Relaxed structures from a DFT study of these cases:
- MoO2Cl2 adsorbed on a full inhibitor layer of (dimethylamino)trimethylsilane (bound by SiMe3(NMe2) + H* → SiC3H9* + C2H7N; 2.5 per nm²) on α-cristobalite SiO2(101) with 4.9 single silanols per nm²
- the reaction O-H* + MoO2Cl2 → O-MoO2Cl* + HCl at a full inhibitor layer of (dimethylamino)trimethylsilane (bound by SiMe3(NMe2) + H* → SiC3H9* + C2H7N; 2.5 per nm²) on α-cristobalite SiO2(101) with 4.9 single silanols per nm²
- the reaction O-[C3H9Si]* + MoO2Cl2 → O-MoOCl2(O[C3H9Si])* at a full inhibitor layer of (dimethylamino)trimethylsilane (bound by SiMe3(NMe2) + H* → SiC3H9* + C2H7N; 2.5 per nm²) on α-cristobalite SiO2(101) with 4.9 single silanols per nm²
- MoO2Cl2 adsorbed on a full inhibitor layer of (dimethylamino)trimethylsilane (bound by SiMe3(NMe2) + H* → SiC3H9* + C2H7N; 2.5 per nm²), less one molecule per cell, on α-cristobalite SiO2(101) with 4.9 single silanols per nm²
- the reaction O-H* + MoO2Cl2 → O-MoO2Cl* + HCl at a full inhibitor layer of (dimethylamino)trimethylsilane (bound by SiMe3(NMe2) + H* → SiC3H9* + C2H7N; 2.5 per nm²), less one molecule per cell, on α-cristobalite SiO2(101) with 4.9 single silanols per nm²
- the reaction O-[C3H9Si]* + MoO2Cl2 → O-MoOCl2(O[C3H9Si])* at a full inhibitor layer of (dimethylamino)trimethylsilane (bound by SiMe3(NMe2) + H* → SiC3H9* + C2H7N; 2.5 per nm²), less one molecule per cell, on α-cristobalite SiO2(101) with 4.9 single silanols per nm²

They can include metastable forms and reference structures, such as a clean host or a free molecule. Learned potentials proposed many of the starting structures, and made any amorphous part.

A slab (C9ClH39MoO66Si35), relaxed in r2SCAN+rVV10 with the first 40 atoms held:
151
Lattice="12.8567 0 0 -2.0524 12.6918 0 0 0 25" pbc="T T F"
H 7.08 2.814 6
H 3.353 5.987 6
H -0.375 9.16 6
H 8.755 12.333 6
H 1.73 0.184 6.474
H 10.859 3.357 6.474
H 7.132 6.53 6.474
H 3.405 9.703 6.474
O 5.86 1.102 7.332
O 2.133 4.275 7.332
O 11.262 7.448 7.332
O 7.535 10.621 7.332
Si 6.589 2.542 7.355
Si 2.862 5.715 7.355
Si -0.866 8.888 7.355
Si 8.264 12.061 7.355
Si 2.254 0.295 7.843
O 9.267 0.518 7.774
Si 11.383 3.467 7.843
O 5.539 3.691 7.774
Si 7.656 6.64 7.843
O 1.812 6.864 7.774
Si 3.929 9.813 7.843
O 10.941 10.037 7.774
O 0 2.816 7.898
O 9.129 5.989 7.898
O 5.402 9.162 7.898
O 1.675 12.335 7.898
Si 5.232 0.017 8.345
O 2.383 1.84 8.29
Si 1.505 3.19 8.345
O 11.512 5.013 8.29
Si 10.634 6.363 8.345
O 7.785 8.186 8.29
Si 6.907 9.536 8.345
O 4.058 11.358 8.29
O 7.806 2.577 8.414
O 4.078 5.75 8.414
O 0.351 8.923 8.414
O 9.481 12.096 8.414
Si 9.101 1.718 8.846
Si 5.375 4.893 8.844
Si 1.651 8.07 8.84
Si 10.776 11.238 8.848
O 10.408 2.672 8.866
O 6.683 5.842 8.866
O 2.956 9.02 8.866
O -0.774 12.189 8.865
O 5.286 0.644 9.83
O 10.655 6.974 9.844
O 6.976 10.171 9.826
O 1.549 3.776 9.86
O 8.876 1.128 10.329
O 5.142 4.315 10.327
O 1.449 7.491 10.332
O 10.558 10.644 10.331
Si 4.737 0.331 11.311
O 0.263 2.021 11.314
Si 10.114 6.668 11.332
O 5.722 8.405 11.272
Si 6.431 9.854 11.308
O 1.923 11.598 11.274
Si 1.022 3.44 11.352
O 9.426 5.213 11.357
O 3.698 1.487 11.74
O 5.351 10.98 11.713
O 10.961 0.588 11.846
Si 9.489 1.249 11.818
O 7.241 3.772 11.808
Si 5.777 4.45 11.806
O -0.028 4.601 11.79
Si 2.094 7.644 11.805
O 9.07 7.796 11.801
O -0.191 10.127 11.836
Si -1.677 10.755 11.82
O 3.566 6.999 11.852
Si 12.456 0.959 12.342
O 9.611 2.79 12.291
Si 8.719 4.139 12.346
O 5.922 5.989 12.272
Si 5.074 7.363 12.322
O 2.184 9.176 12.296
Si 1.299 10.529 12.32
O -1.571 12.294 12.305
O 5.941 0.342 12.385
O 11.366 6.707 12.375
O 7.635 9.91 12.381
O 2.202 3.462 12.456
Si -0.167 5.871 12.749
O 8.524 0.444 12.831
O 4.8 3.677 12.828
O 1.131 6.805 12.8
O 10.241 9.923 12.832
Si 5.184 12.159 12.809
Si 3.55 2.653 12.854
Si 8.899 9.022 12.856
O 12.448 1.59 13.816
O 8.522 4.703 13.842
O 5.09 8.031 13.787
O 1.345 11.093 13.837
H 1.097 12.006 14.011
O 3.472 2.008 14.326
O -0.39 5.374 14.318
O 4.979 11.558 14.296
H 6.528 1.734 14.421
H 9.174 5.175 14.371
O 8.571 8.515 14.351
H 4.989 10.601 14.386
H 8.403 12.006 14.631
H 9.134 7.859 14.782
H 2.9 6.126 14.916
H 9.525 2.177 15.02
H 6.431 3.342 15.123
H 6.025 5.421 15.059
H 10.009 11.483 15.154
Si 11.823 1.259 15.319
C 6.212 2.291 15.304
H 2.398 7.78 15.282
H 10.693 3.444 15.354
Si 4.866 7.575 15.375
C 9.196 12.182 15.364
C 10.402 2.425 15.62
O 10.107 6.372 15.596
C 3.103 6.99 15.556
Si 4.424 1.965 15.703
C 6.079 6.232 15.787
Mo 11.798 6.242 15.798
H 7.1 6.616 15.767
H 2.746 12.219 15.797
O -0.467 7.807 15.852
H 6.836 1.958 16.139
H 6.134 9.542 16.167
H 1.183 0.916 16.348
H 4.389 9.835 16.336
H 8.788 11.93 16.347
C 4.275 0.255 16.421
H 0.715 2.612 16.377
H 3.753 4.241 16.389
C 5.175 9.081 16.422
C 0.345 1.594 16.518
H 1.191 12.612 16.547
H 2.896 6.7 16.59
H 10.102 2.425 16.671
H 5.889 5.812 16.778
C 3.79 3.265 16.878
H 2.792 3.033 17.254
H 4.746 0.238 17.408
H 5.226 8.789 17.474
H 0.026 1.489 17.557
H 4.46 3.353 17.737
Cl -0.544 5.174 17.713

A slab (C9H40O64Si35), relaxed in r2SCAN+rVV10 with the first 40 atoms held:
148
Lattice="12.8567 0 0 -2.0524 12.6918 0 0 0 25" pbc="T T F"
H 7.08 2.814 6
H 3.353 5.987 6
H -0.375 9.16 6
H 8.755 12.333 6
H 1.73 0.184 6.474
H 10.859 3.357 6.474
H 7.132 6.53 6.474
H 3.405 9.703 6.474
O 5.86 1.102 7.332
O 2.133 4.275 7.332
O 11.262 7.448 7.332
O 7.535 10.621 7.332
Si 6.589 2.542 7.355
Si 2.862 5.715 7.355
Si -0.866 8.888 7.355
Si 8.264 12.061 7.355
Si 2.254 0.295 7.843
O 9.267 0.518 7.774
Si 11.383 3.467 7.843
O 5.539 3.691 7.774
Si 7.656 6.64 7.843
O 1.812 6.864 7.774
Si 3.929 9.813 7.843
O 10.941 10.037 7.774
O 0 2.816 7.898
O 9.129 5.989 7.898
O 5.402 9.162 7.898
O 1.675 12.335 7.898
Si 5.232 0.017 8.345
O 2.383 1.84 8.29
Si 1.505 3.19 8.345
O 11.512 5.013 8.29
Si 10.634 6.363 8.345
O 7.785 8.186 8.29
Si 6.907 9.536 8.345
O 4.058 11.358 8.29
O 7.806 2.577 8.414
O 4.078 5.75 8.414
O 0.351 8.923 8.414
O 9.481 12.096 8.414
Si 9.102 1.721 8.842
Si 5.382 4.896 8.847
Si 1.646 8.065 8.848
Si 10.777 11.238 8.847
O 10.41 2.67 8.865
O 6.682 5.851 8.863
O 2.954 9.015 8.867
O -0.773 12.19 8.866
O 5.259 0.627 9.843
O 10.671 7.006 9.822
O 6.947 10.153 9.836
O 1.562 3.777 9.854
O 8.863 1.146 10.327
O 5.218 4.327 10.348
O 1.409 7.484 10.335
O 10.55 10.663 10.336
O 9.301 5.275 11.23
Si 4.662 0.347 11.314
O 0.155 2.088 11.289
Si 0.948 3.496 11.32
Si 10.049 6.711 11.275
O 5.539 8.478 11.277
Si 6.339 9.885 11.305
O 1.828 11.621 11.297
O 3.636 1.532 11.706
O -0.077 4.693 11.674
O 9.008 7.879 11.66
O 5.319 11.083 11.666
Si 9.441 1.311 11.825
Si 1.967 7.629 11.845
Si 11.106 10.813 11.845
O 10.896 0.62 11.91
Si 5.734 4.518 11.869
O 3.441 6.981 11.938
O -0.279 10.163 11.944
O 7.206 3.888 12.083
O 9.602 2.864 12.247
Si 12.401 1.026 12.343
O 5.834 6.07 12.31
Si 4.943 7.422 12.346
O 2.096 9.176 12.297
O -1.623 12.361 12.301
O 5.839 0.356 12.422
Si 8.756 4.237 12.353
O 11.235 6.72 12.372
O 7.516 9.878 12.41
Si 1.238 10.542 12.354
O 2.092 3.474 12.469
O 8.422 0.573 12.83
Si 3.463 2.684 12.832
O 4.689 3.737 12.813
Si -0.319 5.856 12.77
O 0.969 6.832 12.839
Si 8.837 9.025 12.797
O 10.1 10.033 12.835
Si 5.134 12.227 12.797
O 12.427 1.675 13.818
O 8.923 4.91 13.83
O 4.995 8.101 13.806
O 1.378 11.087 13.875
H 1.092 11.981 14.082
H 9.83 4.993 14.157
O -0.687 5.203 14.217
O 3.392 2.024 14.299
H 8.438 7.444 14.317
O 8.712 8.365 14.268
O 5.045 11.59 14.281
H -0.256 4.375 14.449
H 4.641 10.721 14.362
H 8.378 12.12 14.728
H 6.451 2.491 14.765
H 3.661 5.451 14.76
H 2.428 6.698 14.967
H 9.666 0.94 15.205
H -1.457 11.712 15.198
H 5.706 3.985 15.331
C 10.492 0.262 15.433
Si 12.141 1.112 15.362
C 3.372 6.317 15.363
Si 4.7 7.622 15.374
H 6.703 6.168 15.454
H 3.149 12.444 15.532
H 1.623 0.411 15.571
C 5.843 2.927 15.562
Si 4.228 2.022 15.747
H 3.245 9.581 15.824
C -1.389 12.63 15.787
C 6.282 6.953 16.089
H 11.327 3.289 16.223
H 7.027 7.745 16.192
C 4.566 0.268 16.254
C 4.12 9.128 16.3
H 0.234 3.18 16.36
H 3.19 5.971 16.383
H 4.903 9.886 16.384
H 1.608 12.369 16.405
H 8.265 12.547 16.433
C 12.158 2.618 16.457
H 6.414 2.857 16.492
H 2.742 3.79 16.662
H -1.398 12.347 16.843
C 3.129 2.833 17.015
H 6.113 6.517 17.077
H 5.106 0.282 17.205
H 2.277 2.195 17.261
H 3.825 8.856 17.317
H 12.063 2.338 17.508
H 3.681 3.017 17.941

A slab (C9Cl2H40MoO66Si35), relaxed in r2SCAN+rVV10 with the first 40 atoms held:
153
Lattice="12.8567 0 0 -2.0524 12.6918 0 0 0 25" pbc="T T F"
H 7.08 2.814 6
H 3.353 5.987 6
H -0.375 9.16 6
H 8.755 12.333 6
H 1.73 0.184 6.474
H 10.859 3.357 6.474
H 7.132 6.53 6.474
H 3.405 9.703 6.474
O 5.86 1.102 7.332
O 2.133 4.275 7.332
O 11.262 7.448 7.332
O 7.535 10.621 7.332
Si 6.589 2.542 7.355
Si 2.862 5.715 7.355
Si -0.866 8.888 7.355
Si 8.264 12.061 7.355
Si 2.254 0.295 7.843
O 9.267 0.518 7.774
Si 11.383 3.467 7.843
O 5.539 3.691 7.774
Si 7.656 6.64 7.843
O 1.812 6.864 7.774
Si 3.929 9.813 7.843
O 10.941 10.037 7.774
O 0 2.816 7.898
O 9.129 5.989 7.898
O 5.402 9.162 7.898
O 1.675 12.335 7.898
Si 5.232 0.017 8.345
O 2.383 1.84 8.29
Si 1.505 3.19 8.345
O 11.512 5.013 8.29
Si 10.634 6.363 8.345
O 7.785 8.186 8.29
Si 6.907 9.536 8.345
O 4.058 11.358 8.29
O 7.806 2.577 8.414
O 4.078 5.75 8.414
O 0.351 8.923 8.414
O 9.481 12.096 8.414
Si 9.103 1.72 8.849
Si 5.38 4.896 8.844
Si 1.647 8.067 8.842
Si 10.777 11.239 8.846
O 10.411 2.668 8.866
O 6.683 5.849 8.863
O 2.953 9.018 8.865
O -0.774 12.192 8.866
O 5.269 0.639 9.834
O 10.688 7.016 9.809
O 6.969 10.147 9.839
O 1.512 3.741 9.881
O 8.884 1.154 10.345
O 5.19 4.333 10.341
O 1.417 7.478 10.321
O 10.55 10.668 10.336
O 9.382 5.225 11.208
Si 4.68 0.36 11.307
Si 10.08 6.684 11.257
O 5.562 8.464 11.273
Si 6.368 9.861 11.307
O 1.818 11.651 11.286
Si 0.984 3.506 11.397
O 0.202 2.084 11.459
O 8.985 7.812 11.618
O 3.682 1.558 11.717
O 5.347 11.054 11.67
Si 5.771 4.525 11.837
O -0.032 4.693 11.805
Si 2.005 7.648 11.814
Si -1.738 10.759 11.844
O 10.912 0.612 11.943
Si 9.448 1.291 11.853
O 3.467 6.97 11.893
O -0.254 10.136 11.911
O 7.245 3.883 11.953
O 2.155 9.203 12.234
O 9.604 2.834 12.314
Si 8.775 4.223 12.329
O 5.878 6.073 12.287
O 11.267 6.758 12.336
Si 4.961 7.406 12.335
Si 1.257 10.542 12.325
O 5.872 0.342 12.395
Si 12.411 0.965 12.416
O 7.541 9.834 12.421
O -1.631 12.297 12.36
O 2.18 3.497 12.491
O 4.772 3.753 12.831
Si -0.292 5.933 12.825
O 1.002 6.901 12.826
Si 8.846 8.937 12.775
O 10.124 9.931 12.805
Si 5.14 12.191 12.8
O 8.45 0.514 12.853
Si 3.545 2.702 12.858
O 8.881 4.959 13.779
O 4.962 8.069 13.805
O 1.367 11.065 13.856
O 12.379 1.495 13.961
H 1.16 11.981 14.062
H 6.615 1.977 14.169
H 8.714 7.256 14.217
O 8.696 8.221 14.219
O 3.552 2.033 14.322
O -0.669 5.472 14.322
H 4.726 10.612 14.314
O 4.974 11.541 14.27
H 9.525 4.596 14.401
H 3.291 5.53 14.638
H -0.026 4.953 14.824
H 2.244 6.923 14.912
H 7.568 10.757 14.871
H 10.903 10.973 14.939
C 6.338 2.366 15.147
H 6.486 3.448 15.122
H 6.389 5.842 15.335
C 3.128 6.399 15.282
Si 4.6 7.535 15.347
O 10.544 3.034 15.38
Si 4.59 1.938 15.638
H 2.885 12.168 15.607
Mo 11.822 2.004 15.679
Cl 0.95 3.253 15.714
H 7.035 1.952 15.882
H 3.291 9.556 15.904
O 11.128 0.365 16.025
C 6.101 6.658 16.005
C 7.631 10.684 15.958
C 10.77 10.774 16.003
H 6.954 7.335 16.077
H 10.8 9.689 16.13
H 7.575 9.628 16.225
C 4.477 0.198 16.282
H 2.894 6.035 16.286
C 4.154 9.042 16.34
H 4.976 9.755 16.419
H 6.761 11.204 16.364
H -1.24 11.202 16.546
H 1.388 12.59 16.462
H 4 4.142 16.605
Si 9.165 11.465 16.622
C 4.079 3.12 16.98
H 5.917 6.23 16.993
H 5.003 0.132 17.238
H 3.874 8.752 17.356
H 3.134 2.857 17.454
H 4.857 3.114 17.75
Cl 12.009 2.249 17.999
C 9.126 11.56 18.477
H 8.246 12.097 18.836
H 9.083 10.539 18.869
H 10.012 12.044 18.888

A slab (C9Cl2H40MoO66Si35), relaxed in r2SCAN+rVV10 with the first 40 atoms held:
153
Lattice="12.8567 0 0 -2.0524 12.6918 0 0 0 25" pbc="T T F"
H 7.08 2.814 6
H 3.353 5.987 6
H -0.375 9.16 6
H 8.755 12.333 6
H 1.73 0.184 6.474
H 10.859 3.357 6.474
H 7.132 6.53 6.474
H 3.405 9.703 6.474
O 5.86 1.102 7.332
O 2.133 4.275 7.332
O 11.262 7.448 7.332
O 7.535 10.621 7.332
Si 6.589 2.542 7.355
Si 2.862 5.715 7.355
Si -0.866 8.888 7.355
Si 8.264 12.061 7.355
Si 2.254 0.295 7.843
O 9.267 0.518 7.774
Si 11.383 3.467 7.843
O 5.539 3.691 7.774
Si 7.656 6.64 7.843
O 1.812 6.864 7.774
Si 3.929 9.813 7.843
O 10.941 10.037 7.774
O 0 2.816 7.898
O 9.129 5.989 7.898
O 5.402 9.162 7.898
O 1.675 12.335 7.898
Si 5.232 0.017 8.345
O 2.383 1.84 8.29
Si 1.505 3.19 8.345
O 11.512 5.013 8.29
Si 10.634 6.363 8.345
O 7.785 8.186 8.29
Si 6.907 9.536 8.345
O 4.058 11.358 8.29
O 7.806 2.577 8.414
O 4.078 5.75 8.414
O 0.351 8.923 8.414
O 9.481 12.096 8.414
Si 9.106 1.721 8.85
Si 5.382 4.897 8.848
Si 1.644 8.065 8.85
Si 10.777 11.238 8.845
O 10.411 2.672 8.864
O 6.682 5.852 8.862
O 2.952 9.015 8.866
O -0.775 12.191 8.867
O 5.251 0.616 9.847
O 10.679 7.048 9.79
O 6.95 10.151 9.835
O 1.519 3.76 9.87
O 1.404 7.482 10.335
O 10.541 10.664 10.333
O 8.913 1.159 10.351
O 5.22 4.342 10.353
O 9.344 5.262 11.167
Si 10.032 6.726 11.219
Si 4.648 0.37 11.323
O 5.467 8.516 11.264
Si 6.312 9.893 11.292
O 1.766 11.67 11.335
O 0.169 2.1 11.4
Si 0.953 3.521 11.369
O 8.938 7.858 11.562
O 5.325 11.118 11.638
O 3.672 1.596 11.706
O -0.075 4.711 11.747
Si 1.946 7.647 11.849
Si 11.081 10.77 11.849
Si 9.438 1.337 11.871
Si 5.745 4.575 11.866
O 10.899 0.664 12.043
O 3.412 6.984 11.959
O -0.302 10.131 11.954
O 7.223 3.96 12.072
O 9.587 2.891 12.289
Si 8.776 4.287 12.338
O 5.837 6.132 12.285
O 11.219 6.805 12.298
O 2.091 9.202 12.27
O -1.647 12.314 12.333
O 5.828 0.35 12.425
Si 12.429 0.999 12.412
Si 4.909 7.457 12.35
O 7.474 9.846 12.413
Si 1.207 10.551 12.367
O 2.126 3.506 12.487
Si 8.784 8.956 12.744
O 8.408 0.58 12.848
O 4.714 3.809 12.832
Si -0.372 5.927 12.781
O 0.932 6.882 12.85
O 10.055 9.962 12.798
Si 5.125 12.226 12.799
Si 3.507 2.734 12.852
O 8.977 5.041 13.772
O 4.954 8.138 13.812
O 12.547 1.566 13.942
O 1.312 11.06 13.901
H 6.573 2.033 14.112
H 9.886 5.068 14.114
H 8.598 7.233 14.137
H 1.189 11.989 14.114
O 11.966 5.389 14.218
O 8.639 8.198 14.167
O 3.506 2.058 14.314
H 4.795 10.61 14.297
O 5.012 11.547 14.26
H 8.223 11.152 14.561
H -0.331 4.779 14.729
H 3.193 5.71 14.71
H 11.184 9.397 14.88
H 2.238 7.158 15.026
C 6.312 2.409 15.099
H 6.475 3.489 15.091
H 6.376 5.868 15.282
C 3.103 6.582 15.364
Si 4.641 7.628 15.374
Si 4.57 1.991 15.619
C 8.202 10.946 15.633
H 2.924 12.237 15.603
Mo -0.209 1.435 15.81
H 7.014 1.975 15.817
Cl 0.916 3.517 15.751
H 7.679 9.999 15.775
O 10.642 12.307 15.753
C 6.119 6.674 15.975
C 11.036 9.504 15.953
H 3.489 9.723 16.03
H 6.993 7.323 16.063
H 7.613 11.739 16.101
C 4.484 0.253 16.272
O 11.123 1.816 16.349
H 10.638 8.558 16.328
H 2.881 6.219 16.371
C 4.352 9.156 16.393
H -0.849 9.675 16.423
H 5.216 9.825 16.415
Si 9.9 10.899 16.381
H 4.026 4.222 16.526
H 1.405 12.615 16.452
C 4.086 3.212 16.933
H 5.929 6.223 16.952
H 5.007 0.205 17.231
H 3.139 2.979 17.419
H 4.135 8.871 17.426
H 4.87 3.211 17.696
Cl 0.998 1.223 17.805
C 9.783 11.102 18.226
H 9.243 12.009 18.503
H 9.231 10.247 18.628
H 10.762 11.127 18.704
